Relaxed structures from a DFT study of C on O's site next to interstitial Cu in SiO2 (P3221)

They can include metastable forms, forms that only their symmetry keeps from distorting, and reference structures, such as a clean host or a free molecule. Many lattices were held, and may come from another functional. Learned potentials proposed many of the starting structures, and made any amorphous part.

A supercell with the defect (1 C, 1 Cu, 95 O and 48 Si atoms, charge +1, net moment 2 μB), relaxed in HSE06:
145
Lattice="-12.2981 4.2602 0 -2.4596 -12.7805 0 7.3788 4.2602 10.8321" pbc="T T T"
Si -13.45 -6.242 -0.001
Si -11.023 -1.971 0.033
Si -8.569 2.231 0.047
O -2.177 -6.125 0.493
O -4.595 -10.268 0.597
O -11.997 -5.982 0.642
O -4.628 -1.796 0.644
O -12.043 2.572 0.556
O -7.086 -6.014 0.671
O -9.574 -1.703 0.707
O -7.127 2.448 0.715
O -9.547 -6.805 1.12
O -4.627 -6.783 1.137
O -4.6 1.829 1.106
O -2.15 -11.009 1.163
O -7.09 -2.522 1.159
O -2.155 -2.513 1.167
O -12.02 -2.423 1.22
O -9.607 1.752 1.211
Si -1.236 -6.495 1.742
Si -11.085 2.116 1.741
Si -3.615 -10.758 1.783
Si -10.988 -6.528 1.776
Si -6.067 -6.528 1.81
Si -8.531 -2.263 1.797
Si -3.613 -2.26 1.812
Si -6.023 2.027 1.806
O -11.547 -7.899 2.41
O 0.654 -3.533 2.421
O -1.685 0.65 2.439
O -6.59 -7.9 2.465
O -1.691 -7.848 2.472
O -9.084 -3.566 2.528
O -4.112 -3.639 2.467
O -6.43 0.612 2.487
O -1.334 -5.259 2.788
O -3.557 -9.631 2.935
O -8.398 -1.063 2.935
O -3.547 -1.115 2.947
O 1.297 -1.076 2.932
O -10.87 -5.44 2.955
O -5.966 -5.415 2.972
O -5.985 3.122 2.982
Si -0.431 -4.174 3.538
Cu -10.089 0.008 3.54
Si -7.517 -8.512 3.633
Si -2.626 -8.508 3.61
Si -5.032 -4.281 3.622
Si -7.336 -0.016 3.629
Si -2.634 0.045 3.593
Si -10.011 4.284 3.582
Si -9.986 -4.301 3.653
O -1.314 -3.005 4.183
O -8.408 1.07 4.246
O -3.587 1.184 4.214
O -8.474 -7.395 4.277
O -3.566 -7.388 4.279
O -5.974 -3.139 4.261
O 1.374 1.134 4.282
O -10.986 -3.268 4.367
C 0.789 -4.888 4.638
O -9.049 3.582 4.675
O -1.692 -9.147 4.758
O -8.996 -4.894 4.772
O -4.104 -4.885 4.794
O -6.522 -0.668 4.823
O -1.727 -0.533 4.803
O -4.135 3.661 4.807
Si -8.517 -6.276 5.439
Si -3.598 -6.271 5.44
Si -1.22 -1.934 5.403
Si -8.521 2.259 5.399
Si -3.623 2.263 5.416
Si 1.29 2.27 5.425
Si 1.294 -6.377 5.503
Si -6.02 -2.071 5.461
O 0.297 -1.796 5.93
O -7.076 2.482 6.041
O 2.755 2.51 6.044
O -7.058 -6.048 6.073
O -2.123 -6.045 6.056
O -9.503 -1.876 6.06
O -4.58 -1.81 6.108
O -2.167 2.475 6.061
O 2.73 -2.525 6.497
O -4.588 -6.75 6.618
O -7.037 -2.574 6.597
O -2.119 -2.445 6.636
O -4.628 1.737 6.566
O 0.293 1.776 6.595
O -7.084 6.039 6.594
O 0.312 -6.812 6.703
Si 1.268 -2.26 7.138
Si -6.054 -6.517 7.242
Si -8.496 -2.346 7.232
Si -6.073 1.99 7.22
Si -1.169 1.997 7.234
Si 3.747 2.012 7.213
Si -1.17 -6.526 7.27
Si -3.58 -2.26 7.291
O 0.748 -3.637 7.783
O 3.227 0.623 7.839
O -1.731 -7.883 7.916
O -9.03 -3.717 7.874
O -4.064 -3.651 7.938
O -6.62 0.62 7.858
O -1.686 0.622 7.894
O -4.114 4.888 7.897
O 1.335 -1.123 8.275
O 3.862 -5.468 8.367
O -5.992 -5.38 8.385
O -1.112 -5.379 8.404
O -3.552 -1.126 8.436
O -6.001 3.126 8.358
O -1.12 3.113 8.399
O 3.774 3.13 8.375
Si 2.26 -8.517 9.011
Si -0.149 -4.229 8.99
Si -7.549 -0.031 9.007
Si 2.277 -0.016 8.974
Si -5.083 4.269 9.023
Si -5.053 -4.262 9.057
Si -2.61 0.017 9.069
Si -0.188 4.242 9.062
O 1.362 -7.327 9.612
O 3.738 -3.191 9.605
O -1.057 -3.07 9.634
O -6.042 5.406 9.645
O -5.985 -3.109 9.68
O 1.353 1.112 9.66
O -3.541 1.158 9.727
O -1.133 5.354 9.746
O 0.82 -4.823 10.136
O 3.192 -0.681 10.12
O -4.166 -4.91 10.243
O -6.608 -0.609 10.183
O -1.671 -0.592 10.232
O 0.762 3.61 10.204
O 5.596 3.643 10.209
O -4.171 3.659 10.209
Si 1.329 -6.21 10.776
Si 3.709 -2.063 10.757
Si -1.148 -1.993 10.83
Si 1.302 2.227 10.82
Si 6.16 2.267 10.795

A supercell with the defect (1 C, 1 Cu, 95 O and 48 Si atoms, charge +1), relaxed in HSE06:
145
Lattice="-12.2981 4.2602 0 -2.4596 -12.7805 0 7.3788 4.2602 10.8321" pbc="T T T"
Si -10.999 -1.965 0.044
Si -6.077 -1.998 0.011
Si -1.181 -1.969 0.033
Si -8.591 2.238 0.035
O -2.179 -6.163 0.502
O -4.631 -10.272 0.619
O -12.037 -5.973 0.611
O -4.612 -1.775 0.638
O -12.028 2.646 0.647
O -7.126 -6.026 0.672
O -9.546 -1.731 0.699
O -7.142 2.475 0.694
O -9.595 -6.869 1.036
O -4.655 -6.787 1.112
O -4.641 1.798 1.105
O -2.182 -11.016 1.155
O -7.075 -2.492 1.182
O -2.147 -2.521 1.204
O -12.016 -2.443 1.205
O -9.609 1.734 1.186
Si -11.021 -6.568 1.712
Si -1.229 -6.54 1.742
Si -3.642 -10.775 1.791
Si -6.09 -6.536 1.797
Si -8.527 -2.252 1.828
Si -3.619 -2.269 1.811
Si -11.071 2.03 1.785
Si -6.07 2.014 1.799
O -11.622 -7.932 2.329
O 0.553 -3.599 2.31
O -6.599 -7.918 2.446
O -1.684 -7.912 2.444
O -4.134 -3.653 2.444
O -1.714 0.631 2.439
O -9.056 -3.622 2.473
O -6.531 0.621 2.48
O -1.336 -5.34 2.824
O -10.841 -5.514 2.913
O -3.572 -9.66 2.953
O -5.987 -5.427 2.961
O 1.376 -1.221 3.044
O -8.431 -1.118 2.995
O -3.575 -1.139 2.963
O -5.999 3.103 2.985
Si -0.373 -4.234 3.476
Si -7.513 -8.535 3.62
Si -2.621 -8.537 3.601
Si -9.96 -4.357 3.582
Si -5.052 -4.288 3.605
Si -7.424 -0.036 3.624
Si -2.645 0.01 3.599
Si -10.004 4.26 3.563
O -5.983 -3.141 4.25
O -8.466 -7.419 4.272
O -3.546 -7.399 4.26
O -10.997 -3.32 4.256
O -1.22 -3.136 4.29
O -8.375 1.121 4.348
O -3.579 1.14 4.262
O 1.37 1.101 4.269
O -9.004 -4.918 4.747
C 0.838 -4.922 4.652
O -8.942 3.703 4.666
O -1.684 -9.173 4.751
O -4.121 -4.898 4.771
O -6.554 -0.658 4.812
O -1.708 -0.608 4.761
O -4.118 3.637 4.782
Cu 2.189 -3.857 5.048
Si 1.285 -6.5 5.441
Si -8.507 -6.29 5.422
Si -3.602 -6.277 5.415
Si -6.027 -2.056 5.435
Si -1.212 -1.979 5.422
Si 1.297 2.241 5.414
Si -3.603 2.257 5.426
Si -8.414 2.402 5.403
O -2.132 -6.038 6.041
O -9.517 -2.038 6.035
O 0.278 -1.741 6.009
O 2.764 2.485 6.034
O -7.049 -6.057 6.052
O -4.58 -1.794 6.075
O -2.142 2.48 6.057
O -7.028 2.609 6.127
O 2.724 -2.447 6.426
O 0.285 -6.859 6.639
O -4.587 -6.763 6.596
O -7.019 -2.571 6.595
O -4.601 1.772 6.603
O 0.308 1.752 6.592
O -7.068 6.037 6.587
O -2.134 -2.452 6.65
Si -6.049 -6.524 7.227
Si -1.178 -6.533 7.243
Si -8.48 -2.375 7.229
Si 1.269 -2.194 7.187
Si -1.152 1.993 7.234
Si 3.768 2.025 7.208
Si -3.604 -2.244 7.277
Si -6.029 2.034 7.282
O 0.836 -3.611 7.809
O -1.727 -7.876 7.914
O -4.097 -3.628 7.928
O -1.685 0.621 7.888
O 3.262 0.643 7.865
O -6.622 0.656 7.855
O -4.11 4.887 7.893
O -8.955 -3.718 7.959
O -1.056 -5.361 8.34
O 3.821 -5.403 8.268
O 1.39 -1.089 8.325
O -5.996 -5.386 8.366
O -3.581 -1.1 8.413
O -5.966 3.134 8.448
O -1.095 3.107 8.398
O 3.803 3.158 8.352
Si 2.282 -8.518 9.047
Si -5.075 -4.259 9.046
Si -0.116 -4.224 8.977
Si -7.579 -0.01 8.976
Si 2.319 0.035 9.02
Si -2.628 0.03 9.057
Si -5.038 4.297 9.07
Si -0.187 4.253 9.064
O 1.361 -7.325 9.611
O 3.719 -3.155 9.573
O -1.032 -3.051 9.576
O -6.028 -3.119 9.665
O 1.368 1.15 9.674
O -3.547 1.18 9.711
O -5.975 5.446 9.698
O -1.136 5.374 9.716
O -4.177 -4.899 10.224
O 0.801 -4.833 10.151
O -6.674 -0.629 10.155
O -1.7 -0.602 10.216
O 3.226 -0.642 10.161
O 0.766 3.642 10.215
O -4.11 3.687 10.236
O 5.574 3.642 10.271
Si 1.299 -6.226 10.791
Si 3.709 -2.057 10.76
Si -6.116 -1.991 10.813
Si -1.171 -2.006 10.797
